Relaxed structures: Fm-3m Al(110) on P42/nmc Zn3P2(100)

8 cells of Al(110) on 1 of Zn3P2(100), with [001] along [010]; the film is strained by +0.5% and +0.5% in the plane and −0.1% along its normal. The learned potential PET-MAD placed the film on the substrate, for up to three pairs of terminations. DFT then relaxed up to 6 Å on each side of the interface, with the rest of the substrate held and the rest of the film rigid, and the same atoms of each slab alone.

The interface (Al72P48Zn72), relaxed in r2SCAN+rVV10:
192
Lattice="7.9961 0 0 0 11.3062 0 0 0 50.4" pbc="T T F"
P 3.99 2.56 7.534
P 0.003 3.18 7.58
P 0 8.482 7.632
P 4 8.448 7.65
Zn 1.988 7.54 8.06
Zn 6.008 7.536 8.06
Zn 2.529 4.128 8.331
Zn 5.471 4.112 8.334
Zn 1.491 1.637 8.368
Zn 6.547 1.628 8.39
Zn 0.003 10.111 9.239
Zn 3.995 10.134 9.175
Zn 4.008 1.658 9.751
Zn 0.01 4.201 9.781
P 5.988 5.747 9.821
P 2.014 5.752 9.826
Zn 0.001 7.161 9.839
P 2.012 11.27 9.827
P 5.982 11.266 9.83
Zn 4.002 7.196 9.888
P 7.995 2.925 11.75
Zn 1.729 1.329 11.807
Zn 6.274 1.325 11.808
P 3.996 2.827 11.757
Zn 2.301 4.459 11.805
Zn 5.705 4.453 11.803
P 0.005 8.497 11.786
P 4.004 8.492 11.833
Zn 2.005 9.634 11.841
Zn 6.003 9.634 11.845
Zn 3.998 6.86 13.52
Zn 0 6.96 13.521
P 2.03 0 13.751
P 5.967 0 13.751
Zn 3.998 1.656 13.755
Zn 0 3.997 13.807
P 1.969 5.653 13.812
P 6.028 5.653 13.812
Zn 3.998 9.999 14.041
Zn 0 10.1 14.043
Zn 1.738 1.206 15.78
Zn 6.259 1.206 15.78
P 0 2.788 15.78
P 3.998 2.774 15.78
Zn 2.259 4.346 15.78
Zn 5.737 4.346 15.78
Zn 1.973 7.309 15.78
Zn 6.023 7.309 15.78
P 3.998 8.427 15.78
P 0 8.518 15.78
Zn 3.998 9.999 17.519
Zn 0 10.1 17.517
P 1.969 5.653 17.749
P 6.028 5.653 17.749
P 2.03 0 17.81
P 5.967 0 17.81
Zn 3.998 1.656 17.805
Zn 0 3.997 17.753
Zn 3.998 6.86 18.041
Zn 0 6.96 18.039
Zn 1.739 1.307 19.778
Zn 6.257 1.307 19.778
P 0 2.879 19.778
P 3.998 2.865 19.778
Zn 2.261 4.447 19.778
Zn 5.736 4.447 19.778
P 3.998 8.441 19.778
P 0 8.532 19.778
Zn 2.025 9.65 19.778
Zn 5.971 9.65 19.778
Zn 3.998 6.86 21.516
Zn 0 6.96 21.517
P 2.03 0 21.747
P 5.967 0 21.747
Zn 3.998 1.656 21.751
Zn 0 3.997 21.803
P 1.969 5.653 21.808
P 6.028 5.653 21.808
Zn 3.998 9.999 22.037
Zn 0 10.1 22.039
Zn 1.738 1.206 23.776
Zn 6.259 1.206 23.776
P 0 2.788 23.776
P 3.998 2.774 23.776
Zn 2.259 4.346 23.776
Zn 5.737 4.346 23.776
Zn 1.973 7.309 23.776
Zn 6.023 7.309 23.776
P 3.998 8.427 23.776
P 0 8.518 23.776
Zn 0.006 10.15 25.491
Zn 3.945 10.054 25.478
P 5.992 5.549 25.746
P 1.923 5.584 25.728
P 2.01 0.117 25.808
P 5.944 0.053 25.778
Zn 4.045 1.727 25.87
Zn 0.049 3.874 25.851
Zn 3.983 6.707 25.999
Zn 7.932 6.842 25.97
P 7.963 8.541 27.544
Zn 5.913 9.603 27.547
P 3.942 8.402 27.574
Zn 1.997 9.656 27.552
Zn 6.297 1.275 27.772
Zn 1.832 1.448 27.812
Zn 2.419 4.549 27.798
Zn 5.856 4.362 27.859
P 3.974 2.82 27.979
P 7.939 2.902 28.009
Zn 7.806 7.165 29.455
P 1.769 5.86 29.612
P 5.845 5.912 29.603
Zn 3.86 7.136 29.627
P 1.773 11.136 29.555
P 5.715 11.12 29.594
Zn 3.764 9.733 29.729
Zn 7.87 9.758 29.816
Zn 4.525 1.952 30.147
Zn 0.55 3.757 30.177
Al 6.627 2.732 31.782
Al 2.609 2.768 31.797
Al 6.601 5.509 31.764
Al 2.66 5.563 31.779
Al 2.781 8.411 31.815
Al 6.778 8.375 31.789
Al 6.65 11.249 31.792
Al 2.607 11.281 31.768
Al 0.623 1.326 33.119
Al 4.617 1.325 33.1
Al 0.62 4.187 33.106
Al 4.619 4.178 33.116
Al 0.693 6.968 33.121
Al 4.7 6.99 33.135
Al 0.709 9.828 33.134
Al 4.704 9.849 33.124
Al 2.658 2.756 34.583
Al 6.655 2.761 34.575
Al 2.684 5.581 34.638
Al 6.685 5.582 34.624
Al 2.709 8.414 34.603
Al 6.708 8.422 34.596
Al 2.692 11.247 34.634
Al 6.688 11.25 34.645
Al 0.691 1.366 36.01
Al 4.686 1.353 36.024
Al 0.685 4.177 36.021
Al 4.689 4.165 36.004
Al 0.7 7.008 36.017
Al 4.702 7.009 36.02
Al 0.707 9.822 36.021
Al 4.705 9.821 36.02
Al 2.695 2.764 37.506
Al 6.693 2.764 37.506
Al 2.695 5.591 37.506
Al 6.693 5.591 37.506
Al 2.695 8.417 37.506
Al 6.693 8.417 37.506
Al 2.695 11.244 37.506
Al 6.693 11.244 37.506
Al 0.694 1.348 38.939
Al 4.692 1.348 38.939
Al 0.694 4.175 38.939
Al 4.692 4.175 38.939
Al 0.694 7.001 38.939
Al 4.692 7.001 38.939
Al 0.694 9.828 38.939
Al 4.692 9.828 38.939
Al 2.694 2.759 40.305
Al 6.692 2.759 40.305
Al 2.694 5.586 40.305
Al 6.692 5.586 40.305
Al 2.694 8.412 40.305
Al 6.692 8.412 40.305
Al 2.694 11.239 40.305
Al 6.692 11.239 40.305
Al 0.695 1.339 41.772
Al 4.693 1.339 41.772
Al 0.695 4.165 41.772
Al 4.693 4.165 41.772
Al 0.695 6.992 41.772
Al 4.693 6.992 41.772
Al 0.695 9.819 41.772
Al 4.693 9.819 41.772
Al 2.694 2.75 43.077
Al 6.692 2.75 43.077
Al 2.694 5.577 43.077
Al 6.692 5.577 43.077
Al 2.694 8.403 43.077
Al 6.692 8.403 43.077
Al 2.694 11.23 43.077
Al 6.692 11.23 43.077

The strained slab of Fm-3m Al(110) alone (Al72), relaxed in r2SCAN+rVV10:
72
Lattice="7.9961 0 0 0 11.3062 0 0 0 25.6" pbc="T T F"
Al 2.662 2.771 7.152
Al 6.66 2.771 7.152
Al 2.662 5.598 7.152
Al 6.66 5.598 7.152
Al 2.662 8.425 7.152
Al 6.66 8.425 7.152
Al 2.662 11.251 7.152
Al 6.66 11.251 7.152
Al 0.663 1.358 8.44
Al 4.661 1.358 8.44
Al 0.663 4.185 8.44
Al 4.661 4.185 8.44
Al 0.663 7.011 8.44
Al 4.661 7.011 8.44
Al 0.663 9.838 8.44
Al 4.661 9.838 8.44
Al 2.662 2.773 9.922
Al 6.66 2.773 9.922
Al 2.662 5.599 9.922
Al 6.66 5.599 9.922
Al 2.662 8.426 9.922
Al 6.66 8.426 9.922
Al 2.662 11.253 9.922
Al 6.66 11.253 9.922
Al 0.663 1.361 11.316
Al 4.661 1.361 11.316
Al 0.663 4.187 11.316
Al 4.661 4.187 11.316
Al 0.663 7.014 11.316
Al 4.661 7.014 11.316
Al 0.663 9.84 11.316
Al 4.661 9.84 11.316
Al 2.662 2.776 12.795
Al 6.66 2.776 12.795
Al 2.662 5.603 12.795
Al 6.66 5.603 12.795
Al 2.662 8.429 12.795
Al 6.66 8.429 12.795
Al 2.662 11.256 12.795
Al 6.66 11.256 12.795
Al 0.661 1.36 14.228
Al 4.659 1.36 14.228
Al 0.661 4.186 14.228
Al 4.659 4.186 14.228
Al 0.661 7.013 14.228
Al 4.659 7.013 14.228
Al 0.661 9.839 14.228
Al 4.659 9.839 14.228
Al 2.662 2.771 15.594
Al 6.66 2.771 15.594
Al 2.662 5.598 15.594
Al 6.66 5.598 15.594
Al 2.662 8.424 15.594
Al 6.66 8.424 15.594
Al 2.662 11.251 15.594
Al 6.66 11.251 15.594
Al 0.662 1.351 17.06
Al 4.66 1.351 17.06
Al 0.662 4.177 17.06
Al 4.66 4.177 17.06
Al 0.662 7.004 17.06
Al 4.66 7.004 17.06
Al 0.662 9.83 17.06
Al 4.66 9.83 17.06
Al 2.661 2.762 18.365
Al 6.659 2.762 18.365
Al 2.661 5.589 18.365
Al 6.659 5.589 18.365
Al 2.661 8.415 18.365
Al 6.659 8.415 18.365
Al 2.661 11.242 18.365
Al 6.659 11.242 18.365

The interface (Al72P48Zn72), relaxed in r2SCAN+rVV10:
192
Lattice="7.9961 0 0 0 11.3062 0 0 0 50.4" pbc="T T F"
P 1.839 5.68 7.539
P 6.174 5.688 7.544
P 2.176 11.277 7.639
P 5.828 11.275 7.64
Zn 0.004 4.202 7.699
Zn 4.002 1.472 7.924
Zn 4.003 6.363 7.938
Zn 4 9.873 7.915
Zn 0.003 10.644 7.966
Zn 0.013 6.938 8.207
P 0.004 2.759 9.524
P 4.003 2.999 9.633
Zn 2.233 4.597 9.572
Zn 5.778 4.595 9.572
P 4.011 8.226 9.595
Zn 1.818 1.324 9.679
Zn 6.189 1.324 9.678
P 0.014 8.713 9.664
Zn 2.134 9.66 9.789
Zn 5.886 9.661 9.777
Zn 4.002 6.705 11.421
Zn 0.003 7.058 11.444
P 2.069 0.017 11.638
P 5.94 0.014 11.636
Zn 4.005 1.707 11.588
Zn 0.009 3.899 11.578
P 1.908 5.642 11.698
P 6.093 5.642 11.697
Zn 0.008 10.118 11.892
Zn 4.006 10.014 11.962
Zn 1.738 1.206 13.642
Zn 6.259 1.206 13.642
P 0 2.788 13.642
P 3.998 2.774 13.642
Zn 2.259 4.346 13.642
Zn 5.737 4.346 13.642
Zn 1.973 7.309 13.642
Zn 6.023 7.309 13.642
P 3.998 8.427 13.642
P 0 8.518 13.642
Zn 3.998 9.999 15.382
Zn 0 10.1 15.38
Zn 0 3.997 15.615
P 1.969 5.653 15.611
P 6.028 5.653 15.611
P 2.03 0 15.672
P 5.967 0 15.672
Zn 3.998 1.656 15.667
Zn 3.998 6.86 15.903
Zn 0 6.96 15.901
Zn 1.739 1.307 17.64
Zn 6.257 1.307 17.64
P 0 2.879 17.64
P 3.998 2.865 17.64
Zn 2.261 4.447 17.64
Zn 5.736 4.447 17.64
P 3.998 8.441 17.64
P 0 8.532 17.64
Zn 2.025 9.65 17.64
Zn 5.971 9.65 17.64
Zn 3.998 6.86 19.378
Zn 0 6.96 19.38
P 2.03 0 19.609
P 5.967 0 19.609
Zn 3.998 1.656 19.613
Zn 0 3.997 19.665
P 1.969 5.653 19.67
P 6.028 5.653 19.67
Zn 3.998 9.999 19.899
Zn 0 10.1 19.901
Zn 1.738 1.206 21.638
Zn 6.259 1.206 21.638
P 0 2.788 21.638
P 3.998 2.774 21.638
Zn 2.259 4.346 21.638
Zn 5.737 4.346 21.638
Zn 1.973 7.309 21.638
Zn 6.023 7.309 21.638
P 3.998 8.427 21.638
P 0 8.518 21.638
Zn 3.998 9.999 23.378
Zn 0 10.1 23.376
Zn 0 3.997 23.611
P 1.969 5.653 23.607
P 6.028 5.653 23.607
P 2.03 0 23.668
P 5.967 0 23.668
Zn 3.998 1.656 23.663
Zn 3.998 6.86 23.899
Zn 0 6.96 23.897
Zn 1.726 1.298 25.626
Zn 6.242 1.323 25.621
P 0.005 2.881 25.647
Zn 2.252 4.384 25.589
Zn 5.721 4.415 25.595
P 4.04 8.467 25.627
P 0.038 8.558 25.61
P 4.009 2.83 25.661
Zn 2.059 9.655 25.676
Zn 6.016 9.665 25.67
Zn 3.959 6.934 27.413
Zn 7.982 7.038 27.387
P 2.069 0.047 27.64
P 6.008 0.065 27.625
Zn 7.935 4.085 27.628
P 1.954 5.663 27.557
P 6.031 5.691 27.565
Zn 3.909 1.717 27.692
Zn 4.049 10.087 27.964
Zn 0.015 10.257 28.128
P 4.079 8.39 29.528
Zn 6.228 1.314 29.649
Zn 2.231 4.435 29.572
Zn 2.057 7.087 29.635
Zn 6.083 7.174 29.631
P 0.117 8.44 29.556
P 0.225 2.914 29.665
P 4.228 2.934 29.675
Zn 5.909 4.583 29.669
Zn 1.747 1.063 29.803
Al 3.144 8.645 31.724
Al 7.149 8.668 31.741
Al 3.047 0.094 31.816
Al 7.054 0.122 31.819
Al 3.136 2.907 31.799
Al 7.137 2.997 31.799
Al 2.987 5.762 31.801
Al 6.98 5.795 31.799
Al 5.059 4.356 33.146
Al 1.074 7.221 33.108
Al 5.064 7.222 33.117
Al 1.112 9.998 33.136
Al 5.109 10.001 33.117
Al 1.081 1.548 33.151
Al 5.093 1.542 33.151
Al 1.075 4.36 33.158
Al 3.064 0.125 34.588
Al 7.068 0.125 34.59
Al 3.053 2.957 34.631
Al 7.05 2.965 34.631
Al 3.055 5.791 34.584
Al 7.051 5.792 34.583
Al 3.062 8.613 34.609
Al 7.059 8.611 34.61
Al 1.054 1.528 35.989
Al 5.053 1.527 35.988
Al 1.053 4.392 35.997
Al 5.051 4.39 35.992
Al 1.054 7.193 35.986
Al 5.052 7.19 35.988
Al 1.058 10.03 35.999
Al 5.055 10.026 35.996
Al 3.059 0.133 37.454
Al 7.058 0.133 37.454
Al 3.059 2.959 37.454
Al 7.058 2.959 37.454
Al 3.059 5.786 37.454
Al 7.058 5.786 37.454
Al 3.059 8.612 37.454
Al 7.058 8.612 37.454
Al 1.059 1.543 38.887
Al 5.057 1.543 38.887
Al 1.059 4.369 38.887
Al 5.057 4.369 38.887
Al 1.059 7.196 38.887
Al 5.057 7.196 38.887
Al 1.059 10.023 38.887
Al 5.057 10.023 38.887
Al 3.059 0.128 40.253
Al 7.057 0.128 40.253
Al 3.059 2.954 40.253
Al 7.057 2.954 40.253
Al 3.059 5.781 40.253
Al 7.057 5.781 40.253
Al 3.059 8.607 40.253
Al 7.057 8.607 40.253
Al 1.06 1.534 41.72
Al 5.058 1.534 41.72
Al 1.06 4.36 41.72
Al 5.058 4.36 41.72
Al 1.06 7.187 41.72
Al 5.058 7.187 41.72
Al 1.06 10.013 41.72
Al 5.058 10.013 41.72
Al 3.059 0.118 43.024
Al 7.057 0.118 43.024
Al 3.059 2.945 43.024
Al 7.057 2.945 43.024
Al 3.059 5.772 43.024
Al 7.057 5.772 43.024
Al 3.059 8.598 43.024
Al 7.057 8.598 43.024

The interface (Al72P48Zn72), relaxed in r2SCAN+rVV10:
192
Lattice="7.9961 0 0 0 11.3062 0 0 0 50.4" pbc="T T F"
P 1.868 5.682 6.997
P 6.143 5.693 7
Zn 0.001 4.267 7.127
Zn 4.002 6.515 7.308
Zn 0.012 6.919 7.675
P 0 2.755 8.878
P 4.002 2.763 8.873
P 4.002 8.327 8.888
Zn 2.422 4.658 9.002
Zn 5.589 4.655 8.998
P 0.006 8.652 9.15
Zn 1.945 1.69 9.361
Zn 6.054 1.685 9.355
Zn 2.117 9.416 9.473
Zn 5.89 9.411 9.468
Zn 4.002 6.843 10.723
Zn 0.002 6.969 10.815
P 2.046 0.014 10.999
P 5.97 0.012 10.995
Zn 4.006 1.81 11.034
Zn 0.009 3.934 10.971
P 1.957 5.619 11.131
P 6.043 5.62 11.129
Zn 0.01 10.103 11.339
Zn 4.009 10.144 11.525
Zn 1.738 1.206 13.072
Zn 6.259 1.206 13.072
P 0 2.788 13.072
P 3.998 2.774 13.072
Zn 2.259 4.346 13.072
Zn 5.737 4.346 13.072
Zn 1.973 7.309 13.072
Zn 6.023 7.309 13.072
P 3.998 8.427 13.072
P 0 8.518 13.072
Zn 3.998 9.999 14.811
Zn 0 10.1 14.809
Zn 0 3.997 15.045
P 1.969 5.653 15.041
P 6.028 5.653 15.041
P 2.03 0 15.101
P 5.967 0 15.101
Zn 3.998 1.656 15.097
Zn 3.998 6.86 15.333
Zn 0 6.96 15.331
Zn 1.739 1.307 17.07
Zn 6.257 1.307 17.07
P 0 2.879 17.07
P 3.998 2.865 17.07
Zn 2.261 4.447 17.07
Zn 5.736 4.447 17.07
P 3.998 8.441 17.07
P 0 8.532 17.07
Zn 2.025 9.65 17.07
Zn 5.971 9.65 17.07
Zn 3.998 6.86 18.808
Zn 0 6.96 18.809
P 2.03 0 19.039
P 5.967 0 19.039
Zn 3.998 1.656 19.043
Zn 0 3.997 19.095
P 1.969 5.653 19.1
P 6.028 5.653 19.1
Zn 3.998 9.999 19.329
Zn 0 10.1 19.331
Zn 1.738 1.206 21.068
Zn 6.259 1.206 21.068
P 0 2.788 21.068
P 3.998 2.774 21.068
Zn 2.259 4.346 21.068
Zn 5.737 4.346 21.068
Zn 1.973 7.309 21.068
Zn 6.023 7.309 21.068
P 3.998 8.427 21.068
P 0 8.518 21.068
Zn 3.998 9.999 22.807
Zn 0 10.1 22.806
Zn 0 3.997 23.041
P 1.969 5.653 23.037
P 6.028 5.653 23.037
P 2.03 0 23.098
P 5.967 0 23.098
Zn 3.998 1.656 23.093
Zn 3.998 6.86 23.329
Zn 0 6.96 23.327
Zn 1.739 1.307 25.066
Zn 6.257 1.307 25.066
P 0 2.879 25.066
P 3.998 2.865 25.066
Zn 2.261 4.447 25.066
Zn 5.736 4.447 25.066
P 3.998 8.441 25.066
P 0 8.532 25.066
Zn 2.025 9.65 25.066
Zn 5.971 9.65 25.066
Zn 3.995 1.487 26.947
Zn 3.995 6.958 26.917
Zn 7.992 7.025 26.902
P 1.999 11.226 27.035
P 5.993 11.228 27.035
Zn 7.993 4.099 27.053
P 1.974 5.731 27.059
P 6.015 5.731 27.058
Zn 3.996 9.84 27.35
Zn 7.993 9.865 27.375
Zn 1.736 1.592 28.705
Zn 6.251 1.592 28.708
P 3.993 2.863 28.905
Zn 2.163 4.479 29.073
Zn 5.824 4.478 29.07
P 7.992 3.101 29.187
P 3.992 8.192 29.157
P 7.987 8.22 29.172
Zn 1.982 7.048 29.604
Zn 5.999 7.043 29.61
Zn 3.983 10.217 30.257
Zn 7.981 10.171 30.393
P 1.988 0.115 30.612
P 5.979 0.116 30.612
Zn 3.982 3.307 31.172
Al 1.818 4.735 31.749
Al 6.146 4.741 31.747
Al 2.001 1.77 32.327
Al 5.958 1.77 32.328
Al 1.988 7.357 32.331
Al 5.972 7.36 32.333
Al 1.988 10.039 32.531
Al 5.972 10.041 32.532
Al 7.977 3.165 33.392
Al 3.981 5.776 33.438
Al 7.978 5.888 33.51
Al 3.979 3.037 33.699
Al 3.979 8.639 33.705
Al 7.978 8.682 33.699
Al 3.979 0.199 33.821
Al 7.978 0.251 33.797
Al 1.965 4.45 34.978
Al 5.993 4.45 34.978
Al 1.97 1.675 35.095
Al 5.988 1.675 35.095
Al 1.982 7.23 35.106
Al 5.977 7.23 35.107
Al 1.973 10.086 35.211
Al 5.986 10.086 35.212
Al 3.979 5.811 36.44
Al 3.979 0.209 36.545
Al 7.977 0.206 36.545
Al 3.979 3.028 36.542
Al 7.977 3.033 36.474
Al 7.977 5.824 36.466
Al 3.979 8.633 36.543
Al 7.977 8.622 36.542
Al 1.98 1.589 37.976
Al 5.978 1.589 37.976
Al 1.98 4.415 37.976
Al 5.978 4.415 37.976
Al 1.98 7.242 37.976
Al 5.978 7.242 37.976
Al 1.98 10.068 37.976
Al 5.978 10.068 37.976
Al 3.977 0.172 39.409
Al 7.975 0.172 39.409
Al 3.977 2.999 39.409
Al 7.975 2.999 39.409
Al 3.977 5.826 39.409
Al 7.975 5.826 39.409
Al 3.977 8.652 39.409
Al 7.975 8.652 39.409
Al 1.979 1.584 40.774
Al 5.977 1.584 40.774
Al 1.979 4.41 40.774
Al 5.977 4.41 40.774
Al 1.979 7.237 40.774
Al 5.977 7.237 40.774
Al 1.979 10.063 40.774
Al 5.977 10.063 40.774
Al 3.978 0.163 42.241
Al 7.976 0.163 42.241
Al 3.978 2.99 42.241
Al 7.976 2.99 42.241
Al 3.978 5.816 42.241
Al 7.976 5.816 42.241
Al 3.978 8.643 42.241
Al 7.976 8.643 42.241
Al 1.979 1.575 43.546
Al 5.977 1.575 43.546
Al 1.979 4.401 43.546
Al 5.977 4.401 43.546
Al 1.979 7.228 43.546
Al 5.977 7.228 43.546
Al 1.979 10.054 43.546
Al 5.977 10.054 43.546
